Relaxed surfaces of Ge5Ni4Ga2 (R-3m)

Miller indices refer to the conventional cell with roughly a = 4.0 Å, c = 34.2 Å. A slab's termination, or an adsorbate's site, needn't be the most stable one. Unless it was free, the lattice is the bulk crystal's, which may come from another functional.

A (0001) slab (2 Ga, 5 Ge and 4 Ni atoms), relaxed in PBEsol with the first 4 atoms held:
11
Lattice="4.018 0 0 -2.009 3.4797 0 0 0 23.8665" pbc="T T F"
Ge 2.009 1.16 10.53
Ga 0 0 12.043
Ni 2.009 1.16 12.891
Ge 0 2.32 13.611
Ge 0 0 6.882
Ni 2.009 1.16 8.19
Ge 0 2.32 8.461
Ni 0 0 9.522
Ge 2.009 1.16 15.353
Ni 0 2.32 15.996
Ga 0 0 16.83

A (01-15) slab (8 Ga, 20 Ge and 16 Ni atoms), relaxed in PBEsol:
44
Lattice="4.018 0 0 2.009 12.79 0 0 0 25.8142" pbc="T T F"
Ge 2.009 8.964 7.164
Ge 4.018 12.399 7.431
Ni 4.018 7.688 7.795
Ga 4.018 3.013 7.884
Ge 2.009 6.416 8.052
Ni 2.009 11.192 8.064
Ni 2.009 1.758 8.474
Ga 4.018 9.942 8.686
Ni 4.018 5.332 8.952
Ge 4.018 0.542 9.126
Ge 2.009 3.928 9.446
Ge 4.018 7.504 10.139
Ge 2.009 10.789 10.449
Ni 2.009 6.093 10.706
Ga 2.009 1.485 10.884
Ni 4.018 9.624 11.174
Ge 4.018 4.889 11.336
Ni 4.018 0.167 11.531
Ga 2.009 8.348 11.822
Ni 2.009 3.707 12.046
Ge 4.018 11.784 12.25
Ge 4.018 2.276 12.599
Ge 2.009 5.948 13.215
Ge 4.018 9.229 13.564
Ni 4.018 4.516 13.768
Ga 2.009 12.666 13.992
Ni 2.009 8.057 14.283
Ge 2.009 3.334 14.478
Ni 4.018 11.39 14.64
Ga 4.018 6.739 14.93
Ni 4.018 2.131 15.108
Ge 2.009 10.225 15.365
Ge 2.009 0.72 15.675
Ge 4.018 4.296 16.368
Ge 2.009 7.682 16.688
Ni 2.009 2.892 16.862
Ga 4.018 11.072 17.128
Ni 4.018 6.466 17.34
Ge 4.018 1.808 17.762
Ni 2.009 9.821 17.75
Ga 2.009 5.21 17.93
Ni 2.009 0.536 18.019
Ge 4.018 8.614 18.383
Ge 2.009 12.05 18.65

A (01-12) slab (12 Ga, 30 Ge and 24 Ni atoms), relaxed in PBEsol:
66
Lattice="8.036 0 0 0 11.6332 0 0 0 24.2094" pbc="T T F"
Ge 0.013 11.367 6.985
Ga 1.973 8.172 7.596
Ga 6.067 8.169 7.587
Ge 4.019 4.742 8.011
Ge 8.035 4.702 8.009
Ni 1.944 10.631 8.183
Ni 6.097 10.643 8.154
Ge 1.994 1.391 8.378
Ge 6.04 1.395 8.38
Ni 4.023 7.111 8.424
Ni -0.001 7.047 8.47
Ge 4.025 9.512 8.619
Ni 2.014 3.698 8.906
Ni 6.023 3.7 8.918
Ge 8.032 9.415 8.922
Ni 4.019 0.198 9.381
Ge 2.026 6.064 9.398
Ge 6.014 6.062 9.406
Ni 8.033 0.249 9.561
Ga 0.001 2.674 9.891
Ga 4.018 2.665 9.879
Ge 6.005 10.968 10.441
Ge 2.031 10.986 10.463
Ga 4.022 7.533 10.789
Ga 8.034 7.446 10.864
Ge 2.007 4.022 11.324
Ge 6.027 4.018 11.343
Ni 4.027 9.946 11.407
Ni 8.024 9.908 11.395
Ni 2.022 6.394 11.811
Ni 6.016 6.407 11.825
Ge 4.025 0.829 11.879
Ge 8.029 0.833 11.939
Ge 2.016 8.719 12.271
Ge 6.02 8.722 12.331
Ni 4.029 3.145 12.384
Ni 8.023 3.157 12.398
Ni 6.018 11.238 12.802
Ni 2.021 11.276 12.814
Ge 0.002 5.529 12.885
Ge 4.018 5.534 12.866
Ga 2.011 2.106 13.345
Ga 6.023 2.019 13.42
Ge 8.014 10.198 13.746
Ge 4.04 10.217 13.769
Ga 2.008 6.878 14.318
Ga 6.027 6.887 14.331
Ni 2.012 9.303 14.649
Ge 4.031 3.489 14.803
Ge 8.019 3.487 14.812
Ni 6.026 9.354 14.828
Ge 2.013 0.137 15.287
Ni 4.022 5.851 15.291
Ni 8.031 5.853 15.303
Ge 6.021 0.04 15.59
Ni 2.01 2.505 15.739
Ni 6.022 2.441 15.786
Ge 0.015 8.161 15.831
Ge 4.005 8.156 15.829
Ni 0.065 10.554 16.026
Ni 3.948 10.542 16.055
Ge 2.01 4.849 16.2
Ge 6.026 4.81 16.198
Ga 0.036 1.38 16.613
Ga 3.978 1.382 16.622
Ge 1.996 9.817 17.225

A (0 1 -1 11) slab (10 Ga, 25 Ge and 20 Ni atoms), relaxed in PBEsol:
55
Lattice="4.018 0 0 2.009 17.1096 0 0 0 25.292" pbc="T T F"
Ge 4.018 3.08 7.12
Ga 4.018 0.284 7.414
Ni 2.009 1.768 7.368
Ge 2.009 11.853 7.716
Ge 2.009 14.706 7.741
Ni 4.018 13.207 7.965
Ge 2.009 9.055 8.098
Ni 4.018 10.648 8.348
Ga 2.009 6.349 8.584
Ni 4.018 4.831 8.781
Ge 2.009 3.503 8.989
Ge 2.009 0.539 9.354
Ga 4.018 14.927 9.631
Ni 2.009 16.32 9.666
Ge 4.018 12.178 10.129
Ge 4.018 9.212 10.169
Ni 2.009 10.644 10.152
Ge 4.018 6.414 10.523
Ni 2.009 7.956 10.617
Ga 4.018 3.689 10.985
Ni 2.009 2.269 11.088
Ge 4.018 0.916 11.339
Ge 2.009 15.114 11.691
Ni 4.018 13.764 11.857
Ga 2.009 12.345 11.997
Ni 4.018 8.115 12.435
Ge 2.009 9.648 12.409
Ge 2.009 6.73 12.646
Ge 2.009 3.812 12.883
Ni 4.018 5.346 12.857
Ga 2.009 1.115 13.295
Ni 2.009 16.806 13.435
Ge 4.018 15.456 13.601
Ge 4.018 12.544 13.953
Ni 2.009 11.191 14.204
Ga 4.018 9.771 14.307
Ni 2.009 5.504 14.675
Ge 4.018 7.046 14.769
Ni 2.009 2.816 15.14
Ge 4.018 4.248 15.123
Ge 4.018 1.283 15.163
Ni 4.018 14.25 15.626
Ga 2.009 15.643 15.661
Ge 2.009 12.921 15.938
Ge 2.009 9.958 16.303
Ni 4.018 8.63 16.511
Ga 2.009 7.111 16.708
Ni 4.018 2.812 16.944
Ge 2.009 4.405 17.194
Ni 4.018 0.254 17.327
Ge 2.009 1.607 17.576
Ge 4.018 15.864 17.551
Ni 2.009 11.692 17.924
Ga 4.018 13.177 17.878
Ge 4.018 10.38 18.172

A (01-18) slab (8 Ga, 20 Ge and 16 Ni atoms), relaxed in PBEsol with the first 17 atoms held:
44
Lattice="4.018 0 0 0 14.6987 0 0 0 25.0925" pbc="T T F"
Ge 0 5.281 10.734
Ni 0 12.69 10.783
Ge 2.009 11.183 11.052
Ni 2.009 3.99 11.179
Ga 0 2.6 11.543
Ga 2.009 8.545 11.896
Ni 0 7.156 12.26
Ge 0 14.661 12.387
Ge 2.009 5.865 12.705
Ni 2.009 13.155 12.657
Ge 0 11.824 13.069
Ge 2.009 3.084 13.433
Ni 2.009 10.493 13.481
Ge 0 8.987 13.751
Ni 0 1.793 13.878
Ga 2.009 0.404 14.242
Ga 0 6.349 14.595
Ge 0 4.118 7.162
Ge 0 1.42 7.495
Ni 2.009 2.761 7.501
Ge 2.009 7.443 8.12
Ni 2.009 0.297 8.218
Ge 0 13.388 8.189
Ni 0 6.142 8.483
Ga 2.009 4.791 8.826
Ga 0 10.775 9.131
Ni 2.009 9.349 9.564
Ge 2.009 2.095 9.778
Ni 0 0.585 10.022
Ge 0 8.045 9.965
Ge 2.009 13.87 10.233
Ni 2.009 4.978 14.888
Ge 2.009 12.373 15.125
Ni 0 10.853 15.323
Ge 0 3.734 15.373
Ni 0 8.292 16.022
Ge 0 0.92 16.148
Ge 2.009 9.638 16.06
Ge 2.009 6.86 16.489
Ni 2.009 14.312 16.54
Ga 0 12.931 16.826
Ga 2.009 4.27 17.276
Ni 0 2.834 17.529
Ge 2.009 1.568 17.961

A (11-20) slab (12 Ga, 30 Ge and 24 Ni atoms), relaxed in PBEsol:
66
Lattice="6.9594 0 0 2.3198 11.3995 0 0 0 24.025" pbc="T T F"
Ge 0 0 6.868
Ge 2.427 1.721 6.894
Ga 4.709 3.278 6.912
Ga 4.57 8.122 6.912
Ge 6.852 9.678 6.894
Ge 6.933 4.879 6.968
Ge 2.346 6.521 6.968
Ni 4.662 0.694 7.127
Ni 2.336 4.095 7.055
Ni 6.943 7.304 7.055
Ni 4.618 10.706 7.127
Ge 5.832 1.754 8.926
Ga 1.153 3.256 8.931
Ge 3.493 4.876 8.948
Ge 5.786 6.524 8.948
Ga 8.126 8.144 8.931
Ge 3.447 9.646 8.926
Ge 3.48 0 9.016
Ni 1.137 0.753 9.084
Ni 5.812 4.126 9.08
Ni 3.467 7.274 9.08
Ni 8.143 10.647 9.084
Ge 0 0 11.04
Ni 4.621 0.768 11.009
Ge 2.307 1.78 11.004
Ga 4.641 3.259 11.005
Ni 2.326 4.14 10.976
Ge 6.977 4.85 11.03
Ge 2.302 6.549 11.03
Ni 6.953 7.26 10.976
Ga 4.638 8.14 11.005
Ge 6.972 9.619 11.004
Ni 4.658 10.631 11.009
Ge 3.48 0 12.985
Ni 1.141 0.768 13.016
Ge 5.787 1.78 13.021
Ga 1.162 3.259 13.02
Ni 5.806 4.14 13.049
Ge 3.497 4.85 12.995
Ge 5.782 6.549 12.995
Ni 3.473 7.26 13.049
Ga 8.118 8.14 13.02
Ge 3.492 9.619 13.021
Ni 8.138 10.631 13.016
Ni 4.616 0.753 14.941
Ni 2.332 4.126 14.945
Ni 6.947 7.274 14.945
Ni 4.663 10.647 14.941
Ge 0 0 15.009
Ge 2.352 1.754 15.099
Ga 4.633 3.256 15.094
Ge 6.973 4.876 15.077
Ge 2.307 6.524 15.077
Ga 4.646 8.144 15.094
Ge 6.927 9.646 15.099
Ni 1.182 0.694 16.898
Ni 8.097 10.706 16.898
Ni 5.816 4.095 16.97
Ni 3.463 7.304 16.97
Ge 5.907 1.721 17.131
Ga 1.229 3.278 17.113
Ge 3.453 4.879 17.057
Ge 5.826 6.521 17.057
Ga 8.05 8.122 17.113
Ge 3.372 9.678 17.131
Ge 3.48 0 17.157
